Relaxed structures: I41/amd Sn(110) on P4/mmm Ba2Nb5O9(001)

5 cells of Sn(110) on 4 of Ba2Nb5O9(001), with [1-10] along [100]; the film is strained by +4.7% and +1.0% in the plane and −1.7% along its normal. The learned potential PET-MAD placed the film on the substrate, for up to three pairs of terminations. DFT then relaxed up to 6 Å on each side of the interface, with the rest of the substrate held and the rest of the film rigid, and the same atoms of each slab alone.

The interface (Ba8Nb20O36Sn30), relaxed in r2SCAN+rVV10:
94
Lattice="-8.3361 0 0 -4.1681 -8.3361 0 0 0 38.4" pbc="T T F"
O -10.422 -8.335 7.568
O -6.254 -8.335 7.568
O -8.335 -6.247 7.57
O -4.167 -6.247 7.57
O -6.254 -4.167 7.568
O -2.086 -4.167 7.568
O -8.335 -2.079 7.57
O -4.167 -2.079 7.57
Nb -10.414 -6.245 7.685
Nb -6.245 -6.245 7.685
Nb -6.245 -2.077 7.685
Nb -2.078 -2.077 7.685
Nb -8.335 -6.253 9.625
Nb -4.167 -6.253 9.625
Nb -10.417 -4.175 9.626
Nb -6.249 -4.175 9.626
Nb -8.335 -2.085 9.625
Nb -4.167 -2.085 9.625
Nb -6.249 -0.007 9.626
Nb -2.081 -0.007 9.626
O -8.334 -4.169 9.732
O -4.166 -4.169 9.732
O -8.334 -0.001 9.732
O -4.166 -0.001 9.732
Nb -10.418 -6.251 11.684
Nb -6.25 -6.251 11.684
Nb -6.25 -2.083 11.684
Nb -2.082 -2.083 11.684
O -8.336 -6.252 11.796
O -4.168 -6.252 11.796
O -6.252 -4.168 11.796
O -2.084 -4.168 11.796
O -8.336 -2.084 11.796
O -4.168 -2.084 11.796
O -6.252 0 11.796
O -2.084 0 11.796
Ba -8.307 -4.17 13.739
Ba -4.143 -4.17 13.733
Ba -8.309 -0.004 13.736
Ba -4.141 0 13.736
O -10.428 -6.25 13.802
O -6.273 -6.247 13.796
O -6.271 -2.083 13.796
O -2.093 -2.081 13.802
O -6.202 -8.327 15.776
Nb -10.355 -6.256 15.812
O -8.334 -6.256 15.799
Nb -6.178 -6.257 15.806
O -4.166 -6.25 15.76
O -10.37 -4.165 15.801
O -6.2 -4.166 15.764
O -8.335 -2.083 15.795
Nb -6.178 -2.087 15.807
O -4.165 -2.089 15.766
Nb -2.019 -2.088 15.812
O -6.201 -0.004 15.779
O -10.544 -6.283 17.681
O -6.311 -6.215 17.682
O -6.319 -2.112 17.681
O -2.197 -2.035 17.683
Ba -8.2 -8.303 17.904
Ba -8.184 -4.173 17.908
Ba -4.053 -4.173 17.887
Ba -8.204 -0.041 17.902
Sn -5.829 -7.497 21.015
Sn -9.898 -5.821 20.964
Sn -5.873 -4.138 21.03
Sn -1.562 -2.508 20.973
Sn -5.829 -0.802 21.005
Sn -8.131 -7.585 22.846
Sn -3.944 -5.922 22.766
Sn -3.95 -2.581 22.765
Sn -8.12 -4.256 22.893
Sn -8.115 -0.929 22.857
Sn -10.217 -7.381 25.076
Sn -6.034 -5.718 25.051
Sn -10.223 -4.041 25.082
Sn -6.034 -2.383 25.055
Sn -1.879 -0.707 25.069
Sn -4.217 -7.562 27.02
Sn -8.385 -5.895 27.02
Sn -4.217 -4.227 27.02
Sn -8.385 -2.56 27.02
Sn -4.217 -0.893 27.02
Sn -6.354 -7.224 29.136
Sn -10.522 -5.557 29.136
Sn -6.354 -3.89 29.136
Sn -2.186 -2.223 29.136
Sn -6.354 -0.555 29.136
Sn -8.659 -7.35 30.985
Sn -4.491 -5.683 30.985
Sn -8.659 -4.016 30.985
Sn -4.491 -2.348 30.985
Sn -8.659 -0.681 30.985

The strained slab of I41/amd Sn(110) alone (Sn30), relaxed in r2SCAN+rVV10:
30
Lattice="-8.3361 0 0 -4.1681 -8.3361 0 0 0 23.04" pbc="T T F"
Sn -5.597 -7.483 6.571
Sn -9.764 -5.817 6.571
Sn -5.594 -4.148 6.571
Sn -1.428 -2.479 6.571
Sn -5.596 -0.813 6.572
Sn -7.942 -7.558 8.422
Sn -3.775 -5.892 8.421
Sn -7.943 -4.223 8.419
Sn -3.774 -2.555 8.421
Sn -7.943 -0.888 8.421
Sn -10.218 -7.387 10.547
Sn -6.05 -5.719 10.546
Sn -10.218 -4.053 10.546
Sn -6.051 -2.386 10.546
Sn -1.882 -0.719 10.547
Sn -4.218 -7.536 12.516
Sn -8.386 -5.869 12.516
Sn -4.218 -4.202 12.516
Sn -8.386 -2.534 12.516
Sn -4.218 -0.867 12.516
Sn -6.355 -7.199 14.633
Sn -10.523 -5.531 14.633
Sn -6.355 -3.864 14.633
Sn -2.187 -2.197 14.633
Sn -6.355 -0.53 14.633
Sn -8.659 -7.324 16.481
Sn -4.491 -5.657 16.481
Sn -8.659 -3.99 16.481
Sn -4.491 -2.323 16.481
Sn -8.659 -0.655 16.481

The interface (Ba8Nb20O36Sn30), relaxed in r2SCAN+rVV10:
94
Lattice="-8.3361 0 0 -4.1681 -8.3361 0 0 0 36" pbc="T T F"
O -10.426 -6.259 6.521
O -6.258 -6.259 6.521
O -6.258 -2.091 6.521
O -2.09 -2.091 6.521
Ba -8.329 -4.17 6.653
Ba -4.161 -4.17 6.653
Ba -8.329 -0.002 6.653
Ba -4.161 -0.002 6.653
Nb -10.42 -6.255 8.499
O -8.337 -6.254 8.482
Nb -6.252 -6.255 8.499
O -4.169 -6.254 8.482
O -10.418 -4.172 8.482
O -6.25 -4.172 8.482
O -8.337 -2.086 8.482
Nb -6.252 -2.087 8.499
O -4.169 -2.086 8.482
Nb -2.084 -2.087 8.499
O -6.25 -0.004 8.482
O -2.082 -0.004 8.482
O -10.422 -6.255 10.473
O -6.254 -6.255 10.473
O -6.254 -2.087 10.473
O -2.086 -2.087 10.473
Ba -8.335 -4.169 10.622
Ba -4.167 -4.169 10.622
Ba -8.335 -0.001 10.622
Ba -4.167 -0.001 10.622
O -10.417 -8.335 12.494
O -8.334 -6.252 12.508
O -4.168 -6.252 12.508
O -10.42 -4.17 12.496
O -6.249 -4.17 12.497
O -8.335 -2.086 12.5
O -4.167 -2.084 12.5
O -2.085 0 12.498
Nb -10.419 -6.252 12.629
Nb -6.251 -6.252 12.633
Nb -6.25 -2.084 12.631
Nb -2.084 -2.087 12.631
O -12.501 -8.334 14.582
Nb -10.421 -8.322 14.646
O -8.335 -8.335 14.585
Nb -10.417 -4.176 14.65
O -8.336 -4.17 14.583
Nb -6.252 -4.168 14.641
O -4.164 -4.168 14.585
Nb -8.338 -2.084 14.647
Nb -4.163 -2.084 14.648
Nb -2.079 -0.006 14.643
Nb -8.346 -6.254 14.659
Nb -4.154 -6.25 14.66
O -6.249 -8.311 16.679
O -8.338 -6.254 16.709
Nb -6.247 -6.248 16.687
O -4.156 -6.248 16.709
O -6.25 -4.182 16.677
O -2.085 -4.141 16.665
O -8.334 -2.087 16.692
Nb -6.249 -2.117 16.684
O -4.164 -2.081 16.692
Nb -2.08 -2.052 16.695
O -6.257 -0.035 16.662
Nb -10.414 -6.255 16.756
Sn -10.381 -7.759 19.523
Sn -6.256 -6.119 19.604
Sn -10.365 -4.596 19.555
Sn -6.232 -2.679 19.584
Sn -2.07 -1.326 19.587
Sn -4.45 -7.943 21.291
Sn -4.436 -4.54 21.327
Sn -8.517 -6.277 21.447
Sn -8.506 -2.96 21.425
Sn -4.367 -1.23 21.42
Sn -6.555 -7.717 23.555
Sn -10.737 -6.027 23.566
Sn -6.55 -4.385 23.588
Sn -2.41 -2.71 23.552
Sn -6.573 -1.036 23.57
Sn -8.907 -7.873 25.521
Sn -4.739 -6.206 25.521
Sn -8.907 -4.539 25.521
Sn -4.739 -2.871 25.521
Sn -8.907 -1.204 25.521
Sn -11.044 -7.536 27.638
Sn -6.876 -5.868 27.638
Sn -2.708 -4.201 27.638
Sn -6.876 -2.534 27.638
Sn -2.708 -0.867 27.638
Sn -5.012 -7.661 29.486
Sn -9.18 -5.994 29.486
Sn -5.012 -4.327 29.486
Sn -9.18 -2.66 29.486
Sn -5.012 -0.992 29.486
